Relaxed surfaces of Y5Te2 (C2/c)

Miller indices refer to the conventional cell with roughly a = 17.1 Å, b = 7.1 Å, c = 7.3 Å, beta = 96.6°. A slab's termination, or an adsorbate's site, needn't be the most stable one. Unless it was free, the lattice is the bulk crystal's, which may come from another functional.

A (20-1) slab with Te2 beyond the crystal's formula (10 Te and 20 Y atoms), relaxed in r2SCAN:
30
Lattice="7.0365 0 0 3.5183 10.6455 0 0 0 28.3031" pbc="T T F"
Te 5.307 7.285 7.874
Te 9.26 10.365 8.878
Y 2.91 7.429 9.693
Y 0.965 1.527 9.811
Y 6.591 5.334 9.768
Y 6.658 9.14 9.927
Te 2.445 4.368 10.174
Y 4.495 2.059 10.501
Te 4.681 8.077 12.117
Y 9.542 10.214 12.22
Y 7.498 3.248 12.557
Y 4.412 5.082 12.61
Y 7.491 7.132 12.717
Y 2.522 0.09 13.068
Te 4.78 2.208 13.592
Te 2.256 5.721 14.711
Y 4.514 7.839 15.235
Y 6.583 0.797 15.587
Y 2.624 2.847 15.693
Y 6.575 4.681 15.746
Y 8.049 8.361 16.083
Te 5.874 10.497 16.187
Y 2.541 5.87 17.802
Te 4.592 3.561 18.13
Y 3.897 9.435 18.376
Y 7.482 2.594 18.535
Y 6.072 6.402 18.492
Y 4.126 0.5 18.61
Te 8.332 8.209 19.425
Te 1.729 0.644 20.429

A (20-1) slab with Te2 beyond the crystal's formula (18 Te and 40 Y atoms), relaxed in r2SCAN:
58
Lattice="11.2119 0 0 -4.4161 13.3622 0 0 0 28.3031" pbc="T T F"
Te 7.232 8.06 7.912
Te 0.119 6.057 8.841
Te -2.444 12.893 8.94
Y 8.33 5.815 9.604
Y 7.215 1.469 9.794
Y 3.364 2.089 9.775
Y 0.949 8.841 9.784
Y 4.996 8.825 9.781
Y -2.632 9.968 9.934
Te 3.026 11.27 9.888
Y -0.143 3.254 10.002
Y 5.887 12.381 9.956
Te 5.754 4.244 10.372
Y 2.772 5.597 10.436
Y 0.229 12.297 10.53
Y -0.182 6.237 12.139
Te 8.321 7.697 12.077
Te 10.519 1.073 12.181
Y -2.447 12.998 12.365
Y 8.595 3.387 12.478
Y 2.871 8.932 12.507
Y 5.046 2.051 12.584
Y 5.568 6.537 12.581
Y 3.361 13.031 12.595
Y 6.517 10.051 12.785
Y 1.405 3.183 13.082
Y -0.803 9.776 13.056
Te 2.719 5.979 13.499
Te 0.471 12.562 13.641
Te 6.871 4.686 14.662
Te 4.622 11.269 14.804
Y 10.353 0.702 15.221
Y 8.144 7.472 15.247
Y 0.824 7.197 15.518
Y 6.711 1.835 15.719
Y 3.981 4.216 15.708
Y 1.773 10.711 15.722
Y 3.163 0.499 15.825
Y 4.47 8.316 15.796
Y 9.788 4.25 15.938
Te 1.238 2.812 16.122
Te -0.979 9.551 16.226
Y 7.523 11.011 16.164
Y 7.113 4.951 17.773
Y 4.569 11.651 17.867
Te 1.587 13.004 17.931
Y 0.689 0.632 18.302
Y 1.455 4.867 18.347
Te 4.315 5.978 18.415
Y -1.238 7.28 18.369
Y 8.394 1.797 18.528
Y 4.543 2.416 18.509
Y 2.346 8.423 18.522
Y 6.393 8.407 18.519
Y -0.989 11.433 18.699
Te -1.427 4.355 19.363
Te 7.223 11.191 19.462
Te 0.109 9.188 20.391

A (20-1) slab with Te4Y2 beyond the crystal's formula (10 Te and 17 Y atoms), relaxed in r2SCAN:
27
Lattice="7.0365 0 0 3.5183 10.6455 0 0 0 28.5001" pbc="T T F"
Te 6.283 7.633 9.148
Y 3.633 8.963 9.3
Te 1.531 0.986 9.399
Te 5.857 4.004 10.539
Y 8.105 6.045 11.062
Y 6.687 9.799 11.275
Y 6.284 1.111 11.41
Y 3.172 2.929 11.395
Y 4.648 6.593 11.798
Te 9.448 8.723 12.052
Te 1.257 1.829 13.583
Y 6.14 4.032 13.76
Y 7.572 7.518 14.159
Y 4.054 0.901 14.341
Y 4.463 9.532 14.25
Y 2.622 4.387 14.74
Te 4.776 6.59 14.917
Te 9.448 10.341 16.448
Y 1.13 1.826 16.702
Y 6.69 5.49 17.106
Y 2.766 7.307 17.09
Y 6.687 9.265 17.225
Y 4.586 2.373 17.438
Te 2.339 4.414 17.961
Te 5.049 7.433 19.101
Y 3.633 10.101 19.2
Te 2.764 0.785 19.353

A (20-1) slab (8 Te and 20 Y atoms), relaxed in r2SCAN:
28
Lattice="7.0365 0 0 3.5183 10.6455 0 0 0 25.5887" pbc="T T F"
Te 8.24 6.265 7.535
Y 4.001 1.346 8.445
Y 6.027 8.163 8.427
Y 7.715 3.348 8.48
Te 1.074 0.278 8.613
Y 3.819 5.115 8.679
Y 9.538 8.696 9.058
Te 5.847 4.158 10.844
Y 8.078 6.215 10.877
Y 6.223 1.16 11.123
Y 6.556 10.01 11.156
Y 3.039 3.14 11.408
Y 4.491 6.818 11.662
Te 9.304 8.957 12.185
Te 1.251 1.689 13.403
Y 6.064 3.828 13.926
Y 7.515 7.506 14.18
Y 3.999 0.635 14.432
Y 4.331 9.486 14.466
Y 2.477 4.43 14.711
Te 4.708 6.488 14.745
Y 1.017 1.95 16.531
Y 6.736 5.531 16.909
Te 9.481 10.367 16.975
Y 2.84 7.297 17.109
Y 6.554 9.3 17.144
Y 4.528 2.483 17.161
Te 2.315 4.38 18.053

A (20-1) slab with Te6Y2 beyond the crystal's formula (22 Te and 42 Y atoms), relaxed in r2SCAN:
64
Lattice="11.2119 0 0 -4.4161 13.3622 0 0 0 31.4116" pbc="T T F"
Te 9.437 3.767 8.704
Te 2.724 2.713 9.36
Te 0.206 9.067 9.394
Y -1.78 6.654 9.511
Te 6.406 0.73 10.455
Te 4.26 7.43 10.473
Y 0.269 3.44 10.948
Y 7.628 3.548 11.114
Y 3.424 0.473 11.201
Y -1.984 9.957 11.308
Y 5.322 10.121 11.323
Y 3.938 4.572 11.446
Y 1.31 7.017 11.397
Y 1.671 11.207 11.412
Te -3.738 12.436 11.691
Y 9.033 0.239 11.965
Y 6.986 7.028 12.025
Te -1.379 5.645 12.304
Te 3.507 2.38 13.6
Te 1.343 9.07 13.674
Y 6.22 0.989 13.752
Y 4.064 7.63 13.767
Y 0.725 1.194 14.063
Y 9.115 3.41 14.217
Y -1.414 7.983 14.244
Y 7.045 10.251 14.154
Y 1.681 4.753 14.256
Y -0.434 11.47 14.274
Y 3.406 11.131 14.578
Y 5.555 4.508 14.707
Te 9.081 0.516 15.036
Te 6.982 7.291 15.188
Te -2.394 12.752 16.223
Te -0.077 6.165 16.376
Y 3.449 2.174 16.704
Y 1.181 8.912 16.833
Y 5.022 8.574 17.137
Y 7.323 1.928 17.155
Y -0.111 3.272 17.195
Y 6.001 12.061 17.168
Y 8.279 5.487 17.349
Y -2.457 9.792 17.257
Y 0.524 12.414 17.645
Y 2.784 5.692 17.659
Te 3.244 10.973 17.737
Te 5.497 4.301 17.812
Te 10.383 1.036 19.108
Y -0.029 6.442 19.447
Y -2.398 13.016 19.386
Te 8.325 7.607 19.72
Y 5.066 2.109 19.966
Y 2.916 8.837 20
Y 3.277 13.026 20.014
Y -0.734 9.922 20.089
Y 6.572 10.086 20.104
Y 5.58 6.208 20.211
Y 1.376 3.133 20.297
Y 8.735 3.241 20.464
Te 0.327 12.613 20.938
Te 2.597 5.951 20.957
Y 10.784 0.027 21.901
Te 4.381 10.976 22.017
Te 6.28 3.969 22.052
Te -0.433 2.914 22.707

A (20-1) slab with Te6Y2 beyond the crystal's formula (22 Te and 42 Y atoms), relaxed in r2SCAN:
64
Lattice="11.2119 0 0 -4.4161 13.3622 0 0 0 31.4116" pbc="T T F"
Y 5.29 2.734 8.635
Te 6.582 5.257 9.186
Te 2.485 2.628 9.32
Te 0.192 9.368 9.416
Te 6.489 0.568 10.235
Te 4.083 7.658 10.527
Y 1.158 7.166 11.224
Y 3.497 0.461 11.339
Y 0.188 2.987 11.33
Y -1.954 10.204 11.33
Y 5.271 10.296 11.345
Y 7.376 3.368 11.41
Y 4.039 4.659 11.353
Y 1.636 11.182 11.465
Te -3.823 12.683 11.56
Y 6.951 7.002 11.856
Te -1.344 5.577 12.038
Y 8.923 0.236 12.143
Te 3.524 2.446 13.636
Y 4.033 7.642 13.709
Te 1.313 9.061 13.652
Y 6.178 0.964 13.985
Y 1.578 4.727 14.075
Y -1.463 7.945 14.136
Y 7.065 10.3 14.081
Y 0.789 1.102 14.197
Y 9.176 3.387 14.174
Y -0.454 11.461 14.338
Y 3.446 11.114 14.616
Y 5.572 4.543 14.663
Te 6.91 7.322 15
Te 9.118 0.542 15.207
Te -0.114 6.139 16.205
Te -2.322 12.721 16.412
Y 3.432 2.138 16.749
Y 1.142 8.93 16.796
Y 5.042 8.582 17.073
Y -0.172 3.294 17.237
Y 8.215 5.579 17.215
Y 7.425 1.954 17.337
Y -2.478 9.743 17.331
Y 6.051 12.098 17.276
Y 2.825 5.718 17.427
Y 0.555 12.402 17.702
Te 5.479 4.235 17.776
Te 3.275 10.982 17.759
Y 0.081 6.445 19.268
Te 10.348 1.104 19.374
Y -2.363 13.041 19.555
Te 8.411 7.36 19.852
Y 2.952 8.862 19.946
Y 1.628 3.313 20.002
Y 4.965 2.022 20.058
Y 8.816 3.694 20.082
Y 5.506 6.22 20.073
Y -0.683 9.748 20.066
Y 6.542 9.839 20.082
Y 3.43 12.877 20.187
Te 0.505 12.386 20.885
Te 2.515 6.113 21.177
Te 4.396 10.675 21.996
Te 6.519 4.053 22.092
Te 2.422 1.424 22.226
Y 3.714 3.947 22.777

A (20-1) slab with Te6 beyond the crystal's formula (22 Te and 40 Y atoms), relaxed in r2SCAN:
62
Lattice="11.2119 0 0 -4.4161 13.3622 0 0 0 31.4116" pbc="T T F"
Te 6.5 5.23 9.347
Te 2.546 2.68 9.395
Te 0.235 9.412 9.413
Te 6.423 0.672 10.468
Te 4.028 7.659 10.537
Y 3.432 0.486 11.214
Y 7.592 3.354 11.239
Y 1.138 7.202 11.224
Y 0.302 3.13 11.315
Y 4.058 4.632 11.255
Y -1.922 10.113 11.343
Y 5.287 10.231 11.347
Y 1.674 11.202 11.482
Te -3.754 12.536 11.741
Y 6.915 6.967 11.865
Y 8.994 0.211 12.112
Te -1.334 5.612 12.082
Te 3.503 2.438 13.554
Y 4.029 7.645 13.72
Te 1.314 9.062 13.658
Y 6.201 1 13.865
Y 7.012 10.205 14.091
Y 0.777 1.155 14.205
Y 9.137 3.428 14.205
Y 1.648 4.745 14.165
Y -1.475 7.945 14.181
Y -0.48 11.425 14.346
Y 3.432 11.131 14.63
Y 5.544 4.499 14.7
Te 6.898 7.251 15.022
Te 9.11 0.552 15.158
Te -0.106 6.129 16.253
Te -2.311 12.792 16.389
Y 3.46 2.182 16.711
Y 1.156 8.913 16.782
Y 5.068 8.618 17.066
Y 7.356 1.936 17.246
Y -0.134 3.253 17.207
Y 8.227 5.526 17.207
Y 6.063 12.098 17.231
Y -2.425 9.838 17.32
Y 2.803 5.681 17.546
Y 0.559 12.398 17.692
Te 3.274 10.982 17.754
Te 5.501 4.243 17.858
Te 10.338 1.069 19.33
Y 0.01 6.47 19.299
Y -2.327 13.076 19.547
Te 8.342 7.507 19.671
Y 2.913 8.841 19.929
Y 8.702 3.551 20.097
Y -0.699 9.813 20.064
Y 6.51 9.931 20.069
Y 4.946 2.049 20.157
Y 1.411 3.327 20.173
Y 5.572 6.195 20.198
Y 3.45 12.841 20.187
Te 2.58 6.009 20.944
Te 0.56 12.384 20.874
Te 6.458 4.001 22.017
Te 4.353 10.631 21.998
Te 2.503 1.451 22.065

A (20-1) slab with Te4Y2 beyond the crystal's formula (20 Te and 42 Y atoms), relaxed in r2SCAN:
62
Lattice="11.2119 0 0 -4.4161 13.3622 0 0 0 28.823" pbc="T T F"
Te 9.428 1.022 8.123
Te 7.43 7.995 8.063
Y 3.067 11.953 8.309
Te -0.01 6.052 9.129
Te -2.126 12.686 9.146
Y 5.03 8.746 9.703
Y 8.198 5.757 9.916
Y 1.183 8.828 9.888
Y 7.189 1.879 10.007
Y 3.252 2.046 10.031
Y -0.367 3.147 10.12
Y 6.123 12.278 10.076
Y -2.482 9.835 10.154
Te 5.434 4.359 10.372
Y 2.602 5.575 10.656
Y 0.601 12.291 10.717
Te 3.492 10.917 11.126
Te 8.276 7.672 12.319
Te 10.547 0.988 12.372
Y -2.344 12.918 12.444
Y -0.215 6.29 12.458
Y 5.024 2.153 12.836
Y 5.506 6.472 12.756
Y 6.437 10.059 12.935
Y 8.763 3.401 12.978
Y 2.649 8.7 12.966
Y 3.366 13.298 12.96
Y 1.392 3.053 13.277
Y -0.874 9.785 13.407
Te 2.656 5.792 13.734
Te 0.547 12.559 13.887
Te 6.794 4.689 14.936
Te 4.686 11.456 15.089
Y 8.215 7.462 15.416
Y 10.366 0.833 15.546
Y 2.994 0.485 15.845
Y 3.976 3.95 15.863
Y 0.905 7.189 15.887
Y 4.692 8.548 15.857
Y 6.733 1.733 15.987
Y 1.836 10.776 16.067
Y 9.686 4.33 16.379
Y 7.556 10.958 16.365
Te 1.211 2.898 16.451
Te -0.935 9.576 16.504
Te 3.849 6.331 17.697
Y 6.741 4.957 18.106
Y 4.739 11.673 18.166
Te 1.907 12.889 18.451
Y 0.913 0.739 18.703
Y 1.218 4.97 18.747
Y -1.388 7.413 18.669
Y 8.505 1.84 18.792
Y 4.568 2.006 18.816
Y 6.158 8.42 18.935
Y -0.857 11.491 18.907
Y 2.312 8.502 19.12
Te 9.468 4.562 19.677
Te 7.352 11.196 19.694
Y 4.274 5.295 20.514
Te 2.329 2.864 20.7
Te -0.089 9.253 20.76

A (20-1) slab with Te4Y beyond the crystal's formula (22 Te and 46 Y atoms), relaxed in r2SCAN:
68
Lattice="11.2119 0 0 -4.4161 13.3622 0 0 0 31.4116" pbc="T T F"
Te 8.347 4.059 8.186
Y 5.485 2.817 8.52
Y 6.299 6.134 8.949
Te 2.609 2.577 9.223
Te 0.211 9.116 9.356
Y -1.658 6.62 9.491
Te 6.432 0.687 10.383
Te 4.132 7.572 10.482
Y 0.307 3.374 11.121
Y 7.442 3.702 11.236
Y 3.44 0.403 11.258
Y -1.99 10.019 11.279
Y 5.341 10.212 11.302
Y 3.987 4.601 11.39
Y 1.23 6.994 11.381
Y 1.648 11.173 11.398
Te -3.78 12.5 11.578
Y 9.004 0.246 12.016
Y 7.072 7.152 12.068
Te -1.386 5.583 12.327
Te 3.524 2.403 13.575
Te 1.359 9.07 13.66
Y 6.215 1.015 13.808
Y 4.077 7.654 13.769
Y 0.751 1.167 14.03
Y 7.081 10.301 14.127
Y 9.1 3.382 14.225
Y 1.663 4.747 14.196
Y -1.408 8.016 14.207
Y -0.406 11.497 14.257
Y 3.415 11.138 14.582
Y 5.538 4.53 14.74
Te 9.107 0.518 15.089
Te 6.997 7.325 15.211
Te -2.409 12.718 16.2
Te -0.103 6.163 16.323
Y 3.465 2.151 16.672
Y 1.173 8.905 16.829
Y 7.341 1.934 17.215
Y -0.096 3.299 17.187
Y 4.993 8.547 17.155
Y 5.996 12.027 17.204
Y -2.493 9.742 17.284
Y 8.253 5.514 17.382
Y 2.789 5.666 17.604
Y 0.51 12.39 17.643
Te 5.479 4.278 17.837
Te 3.229 10.974 17.752
Te 10.389 1.099 19.085
Y -2.484 12.891 19.343
Y 0 6.435 19.396
Te 8.368 7.543 19.834
Y 5.017 2.08 20.022
Y 2.939 8.87 20.013
Y 3.357 13.049 20.03
Y -0.754 9.831 20.11
Y 6.578 10.024 20.133
Y 1.561 2.979 20.176
Y 5.564 6.279 20.154
Y 8.697 3.307 20.291
Te 0.455 12.472 20.93
Te 2.572 5.994 21.028
Y 10.662 0.061 21.92
Te 4.377 10.927 22.055
Te 6.395 4.104 22.189
Y 2.705 0.547 22.462
Y 3.519 3.864 22.891
Te 0.657 2.622 23.226
